Relaxed structures: Aea2 Si2CN4(100) on F-43m AlSb(110)

3 cells of Si2CN4(100) on 4 of AlSb(110), with [01-1] along [1-1-2]; the film is strained by +4.1% and +2.2% in the plane and −2.0% along its normal. The learned potential PET-MAD placed the film on the substrate, for up to three pairs of terminations. DFT then relaxed up to 6 Å on each side of the interface, with the rest of the substrate held and the rest of the film rigid, and the same atoms of each slab alone.

The interface (44 Al, 21 C, 84 N, 44 Sb and 42 Si atoms), relaxed in r2SCAN+rVV10:
235
Lattice="4.3594 6.1652 0 -13.0783 6.1652 0 0 0 56" pbc="T T F"
Sb -2.184 1.735 7.458
Sb -10.903 7.9 7.458
Sb -6.543 7.9 7.458
Sb -2.184 7.9 7.458
Al -0.007 0.486 8.268
Al -8.726 6.652 8.268
Al -4.366 6.652 8.268
Al -0.007 6.652 8.268
Al -2.177 3.056 9.785
Al -10.896 9.221 9.785
Al -6.537 9.221 9.785
Al -2.177 9.221 9.785
Sb -8.717 4.606 9.924
Sb -4.357 4.606 9.924
Sb 0.002 4.606 9.924
Sb -8.717 10.772 9.924
Sb -2.178 1.571 12.038
Sb -10.897 7.736 12.038
Sb -6.538 7.736 12.038
Sb -2.178 7.736 12.038
Al -0.001 0.021 12.083
Al -8.72 6.186 12.083
Al -4.36 6.186 12.083
Al -0.001 6.186 12.083
Al -6.539 3.083 14.241
Al -2.18 3.083 14.241
Al 2.18 3.083 14.241
Sb -8.719 4.624 14.241
Sb -4.359 4.624 14.241
Sb 0 4.624 14.241
Al -6.539 9.248 14.241
Sb -8.719 10.789 14.241
Al 0 0 16.42
Sb -2.18 1.541 16.42
Al -8.719 6.165 16.42
Al -4.359 6.165 16.42
Al 0 6.165 16.42
Sb -10.899 7.706 16.42
Sb -6.539 7.707 16.42
Sb -2.18 7.707 16.42
Al -6.539 3.083 18.6
Al -2.18 3.083 18.6
Al 2.18 3.083 18.6
Sb -8.719 4.624 18.6
Sb -4.359 4.624 18.6
Sb 0 4.624 18.6
Al -6.539 9.248 18.6
Sb -8.719 10.789 18.6
Al 0 0 20.78
Sb -2.18 1.541 20.78
Al -8.719 6.165 20.78
Al -4.359 6.165 20.78
Al 0 6.165 20.78
Sb -10.899 7.706 20.78
Sb -6.539 7.707 20.78
Sb -2.18 7.707 20.78
Al -6.539 3.083 22.959
Al -2.18 3.083 22.959
Al 2.18 3.083 22.959
Sb -8.719 4.624 22.959
Sb -4.359 4.624 22.959
Sb 0 4.624 22.959
Al -6.539 9.248 22.959
Sb -8.719 10.789 22.959
Sb -2.182 1.496 25.053
Al -0.047 6.205 25.076
Sb -10.879 7.626 25.088
Sb -2.267 7.686 25.092
Al -8.72 12.292 25.145
Al -8.666 6.146 25.215
Al -4.402 6.1 25.212
Sb -6.502 7.753 25.195
Al -2.246 3.208 27.053
Sb 0.049 4.515 27.115
Al -6.392 9.542 27.197
Al -10.936 9.054 27.305
Sb -8.802 10.717 27.324
Sb -4.524 4.495 27.383
Al -2.246 8.986 27.395
Sb -8.554 4.806 27.583
Al -0.129 6.458 28.815
Sb -2.217 1.537 29.062
Al 4.177 6.174 29.454
Sb -2.361 7.368 29.458
Al -9.116 6.737 29.564
Sb -7.186 8.624 29.628
Sb -11.357 7.982 29.661
Al -3.943 5.151 29.925
N 3.795 5.37 31.112
N -3.752 3.673 31.154
N -6.485 7.591 31.317
Si -2.385 2.61 31.351
Si -8.072 10.371 31.442
N -8.94 6.389 31.644
Si -5.123 6.516 31.56
N -0.974 3.514 31.755
C 0.072 4.123 31.81
N 1.123 4.726 31.847
C -9.965 5.705 31.903
N -6.575 11.183 31.989
Si 2.486 5.699 32.239
N -2.526 1.195 32.443
Si -4.921 3.633 32.429
N -3.905 7.42 32.434
Si -7.783 7.573 32.417
C -2.866 8.049 32.404
N -1.817 8.65 32.433
N -5.667 5.189 32.611
N -8.526 9.151 32.577
N -3.982 3.182 33.844
N 3.159 5.188 33.794
N -7.155 7.14 33.948
Si 0.973 7.706 33.958
Si -9.324 9.71 34.034
Si -6.419 5.546 34.11
N -0.299 6.577 34.253
N -10.597 8.64 34.392
N -7.686 4.46 34.508
C -1.291 5.929 34.517
C -11.56 7.923 34.544
C -4.321 9.94 34.591
N 0.59 1.002 34.694
N -5.301 9.235 34.673
N -2.259 5.248 34.792
Si 3.465 6.385 35.035
Si -3.725 4.389 35.063
Si -6.753 8.432 35.055
N -2.181 1.387 35.213
N -5.096 5.49 35.242
N -8.047 9.607 35.22
N -3.643 3.45 36.538
N 3.622 5.505 36.538
N -6.55 7.56 36.538
Si -2.344 2.28 36.716
Si -5.25 6.39 36.716
Si -8.157 10.5 36.716
N -0.814 2.984 37.062
N -3.72 7.094 37.062
N -6.627 11.204 37.062
C 0.084 3.793 37.208
C -10.088 5.848 37.208
C -2.823 7.903 37.208
N 1.005 4.565 37.358
N -9.167 6.62 37.358
N -1.902 8.675 37.358
Si -4.939 3.547 37.711
Si 2.326 5.602 37.711
Si -7.846 7.657 37.711
N -5.602 5.157 37.896
N 1.663 7.212 37.896
N -8.509 9.267 37.896
N -4.145 3.105 39.195
N 3.12 5.16 39.195
N -7.051 7.215 39.195
Si -6.389 5.604 39.383
Si 0.877 7.659 39.383
Si -9.295 9.714 39.383
N -7.715 4.569 39.731
N -0.449 6.624 39.731
N -10.621 8.679 39.731
C -1.375 5.86 39.888
C -11.547 7.915 39.888
C -4.281 9.97 39.888
N 0.639 0.938 40.028
N -2.267 5.048 40.028
N -5.173 9.158 40.028
Si -3.792 4.335 40.379
Si 3.474 6.39 40.379
Si -6.698 8.445 40.379
N -2.189 1.39 40.562
N -5.096 5.5 40.562
N -8.002 9.61 40.562
N -3.643 3.45 41.877
N 3.622 5.505 41.877
N -6.55 7.56 41.877
Si -2.344 2.28 42.054
Si -5.25 6.39 42.054
Si -8.157 10.5 42.054
N -0.814 2.984 42.4
N -3.72 7.094 42.4
N -6.627 11.204 42.4
C 0.084 3.793 42.546
C -10.088 5.848 42.546
C -2.823 7.903 42.546
N 1.005 4.565 42.696
N -9.167 6.62 42.696
N -1.902 8.675 42.696
Si -4.939 3.547 43.05
Si 2.326 5.602 43.05
Si -7.846 7.657 43.05
N -5.602 5.157 43.235
N 1.663 7.212 43.235
N -8.509 9.267 43.235
N -4.155 3.096 44.541
N 3.111 5.151 44.541
N -7.061 7.207 44.541
Si -6.409 5.585 44.711
Si 0.857 7.64 44.711
Si -9.315 9.695 44.711
N -7.688 4.483 45.062
N -0.422 6.538 45.062
N -10.594 8.593 45.062
C -1.402 5.856 45.26
C -11.574 7.911 45.26
C -4.308 9.966 45.26
N 0.554 1.024 45.471
N -2.352 5.135 45.471
N -5.258 9.245 45.471
Si -3.831 4.325 45.748
Si 3.434 6.38 45.748
Si -6.738 8.435 45.748
N -2.242 1.371 45.905
N -5.148 5.482 45.905
N -8.054 9.592 45.905
N -3.8 3.354 47.233
N 3.466 5.409 47.233
N -6.706 7.464 47.233
Si -2.538 2.142 47.486
Si -5.444 6.252 47.486
Si -8.35 10.362 47.486
N -1.106 3.066 47.846
N -4.012 7.176 47.846
N -6.918 11.287 47.846
C -0.093 3.691 47.923
C -10.265 5.746 47.923
C -2.999 7.801 47.923
Si -5.322 3.581 48.002
N 0.99 4.266 47.992
Si 1.944 5.636 48.002
N -9.182 6.321 47.992
Si -8.228 7.691 48.002
N -1.916 8.376 47.992
N -5.808 5.021 48.553
N 1.458 7.076 48.553
N -8.714 9.131 48.553

The strained slab of Aea2 Si2CN4(100) alone (21 C, 84 N and 42 Si atoms), relaxed in r2SCAN+rVV10:
147
Lattice="4.3594 6.1652 0 -13.0783 6.1652 0 0 0 30.72" pbc="T T F"
N -3.497 3.532 6.686
N 3.769 5.587 6.686
N -6.403 7.642 6.686
Si -2.282 2.606 7.212
N -0.682 3.056 7.189
Si -5.188 6.716 7.212
N -3.587 7.166 7.189
Si -8.094 10.826 7.212
N -6.494 11.277 7.189
C 0.229 3.872 7.283
C -9.942 5.927 7.283
C -2.677 7.982 7.283
N 1.155 4.622 7.378
N -9.017 6.677 7.378
N -1.751 8.732 7.378
Si -4.772 3.611 7.754
Si 2.494 5.666 7.754
Si -7.678 7.721 7.754
N -5.486 5.214 8.005
N 1.78 7.269 8.005
N -8.392 9.324 8.005
N -4.155 3.074 9.335
N 3.111 5.13 9.335
N -7.061 7.185 9.335
Si -6.406 5.559 9.481
Si 0.859 7.615 9.481
Si -9.313 9.67 9.481
N -7.664 4.43 9.745
N -0.398 6.486 9.745
N -10.571 8.541 9.745
C -1.388 5.816 9.959
C -11.56 7.872 9.959
C -4.294 9.927 9.96
N 0.555 1.001 10.166
N -2.351 5.111 10.166
N -5.257 9.221 10.166
Si -3.829 4.3 10.519
Si 3.437 6.355 10.519
Si -6.735 8.41 10.519
N -2.244 1.339 10.694
N -5.15 5.449 10.694
N -8.056 9.559 10.694
N -3.68 3.407 12.008
N 3.586 5.462 12.008
N -6.586 7.517 12.008
Si -2.381 2.237 12.186
Si -5.287 6.347 12.186
Si -8.193 10.457 12.186
N -0.851 2.941 12.531
N -3.757 7.051 12.531
N -6.663 11.161 12.531
C 0.047 3.75 12.678
C -10.125 5.805 12.678
C -2.859 7.86 12.678
N 0.968 4.522 12.827
N -9.204 6.577 12.827
N -1.938 8.632 12.827
Si -4.976 3.504 13.181
Si 2.289 5.559 13.181
Si -7.882 7.614 13.181
N -5.639 5.114 13.366
N 1.627 7.169 13.366
N -8.545 9.224 13.366
N -4.182 3.062 14.665
N 3.084 5.118 14.665
N -7.088 7.173 14.665
Si -6.425 5.561 14.852
Si 0.84 7.616 14.852
Si -9.332 9.671 14.852
N -7.752 4.526 15.201
N -0.486 6.581 15.201
N -10.658 8.636 15.201
C -1.411 5.817 15.357
C -11.583 7.872 15.357
C -4.318 9.927 15.357
N 0.603 0.895 15.497
N -2.303 5.006 15.497
N -5.21 9.116 15.497
Si -3.829 4.292 15.848
Si 3.437 6.347 15.848
Si -6.735 8.402 15.848
N -2.226 1.347 16.031
N -5.132 5.458 16.031
N -8.039 9.568 16.031
N -3.68 3.407 17.346
N 3.586 5.462 17.346
N -6.586 7.517 17.346
Si -2.381 2.237 17.524
Si -5.287 6.347 17.524
Si -8.193 10.457 17.524
N -0.851 2.941 17.869
N -3.757 7.051 17.869
N -6.663 11.161 17.869
C 0.047 3.75 18.016
C -10.125 5.805 18.016
C -2.859 7.86 18.016
N 0.968 4.522 18.166
N -9.204 6.577 18.166
N -1.938 8.632 18.166
Si -4.976 3.504 18.519
Si 2.289 5.559 18.519
Si -7.882 7.614 18.519
N -5.639 5.114 18.704
N 1.627 7.169 18.704
N -8.545 9.224 18.704
N -4.191 3.054 20.011
N 3.074 5.109 20.011
N -7.098 7.164 20.011
Si -6.445 5.543 20.181
Si 0.821 7.598 20.181
Si -9.351 9.653 20.181
N -7.725 4.441 20.532
N -0.459 6.496 20.532
N -10.631 8.551 20.532
C -1.438 5.814 20.73
C -11.611 7.869 20.73
C -4.345 9.924 20.73
N 0.517 0.982 20.94
N -2.389 5.092 20.94
N -5.295 9.202 20.94
Si -3.868 4.282 21.217
Si 3.398 6.337 21.217
Si -6.774 8.392 21.217
N -2.279 1.329 21.374
N -5.185 5.439 21.374
N -8.091 9.549 21.374
N -3.836 3.311 22.702
N 3.429 5.366 22.702
N -6.743 7.421 22.702
Si -2.575 2.099 22.956
Si -5.481 6.209 22.956
Si -8.387 10.319 22.956
N -1.142 3.024 23.316
N -4.049 7.134 23.316
N -6.955 11.244 23.316
C -0.129 3.648 23.393
C -10.302 5.703 23.393
C -3.036 7.758 23.393
Si -5.359 3.538 23.472
N 0.953 4.223 23.461
Si 1.907 5.593 23.472
N -9.219 6.279 23.461
Si -8.265 7.648 23.472
N -1.953 8.334 23.461
N -5.845 4.978 24.022
N 1.421 7.033 24.022
N -8.751 9.088 24.022
